Relaxed surfaces of ScN3Ti2 (P-3m1)

Miller indices refer to the conventional cell with roughly a = 3.0 Å, c = 7.4 Å. A slab's termination, or an adsorbate's site, needn't be the most stable one. Unless it was free, the lattice is the bulk crystal's, which may come from another functional.

A (01-12) slab (15 N, 5 Sc and 10 Ti atoms), relaxed in r2SCAN:
30
Lattice="3.0502 0 0 0 9.1419 0 0 0 23.6189" pbc="T T F"
N 1.525 1.618 7.453
N 1.525 4.57 7.485
N 1.525 7.534 7.501
Sc 0 9.122 7.473
Ti 0 3.109 7.626
Ti 0 6.046 7.675
N 0 3.104 9.593
N 0 9.064 9.644
Sc 1.525 1.48 9.67
Ti 1.525 4.641 9.656
N 0 6.1 9.661
Ti 1.525 7.571 9.677
Ti 0 6.14 11.738
N 1.525 1.463 11.834
Sc 0 3.053 11.809
N 1.525 4.643 11.785
N 1.525 7.624 11.809
Ti 0 9.108 11.881
Sc 1.525 4.627 13.949
Ti 1.525 7.678 13.942
N 0 0.006 13.958
Ti 1.525 1.465 13.963
N 0 3.002 14.026
N 0 6.184 13.975
Ti 0 0.06 15.944
Ti 0 2.997 15.993
N 1.525 1.536 16.134
Sc 0 6.126 16.146
N 1.525 7.714 16.118
N 1.525 4.488 16.166
